Relaxed structures from a DFT study of gaseous Bi(SH); name: (sulfanyl)bismuth

They can include metastable forms and fragments. An ion may have rearranged or come apart. Learned potentials proposed many of the starting structures.

The neutral form of Bi(SH) (1 Bi, 1 H and 1 S atoms, triplet), relaxed in ωB97X-D3(BJ):
3
pbc="F F F"
Bi 0.58 -0.468 1.581
S -0.75 -0.146 -0.484
H 0.169 0.613 -1.096

The cation of Bi(SH) (1 Bi, 1 H and 1 S atoms, charge +1, doublet), relaxed in ωB97X-D3(BJ):
3
pbc="F F F"
Bi 0.558 -0.474 1.518
S -0.732 -0.143 -0.436
H 0.174 0.617 -1.081

The anion of Bi(SH) (1 Bi, 1 H and 1 S atoms, charge -1, doublet), relaxed in ωB97X-D3(BJ):
3
pbc="F F F"
Bi 0.564 -0.493 1.668
S -0.723 -0.135 -0.504
H 0.159 0.628 -1.164
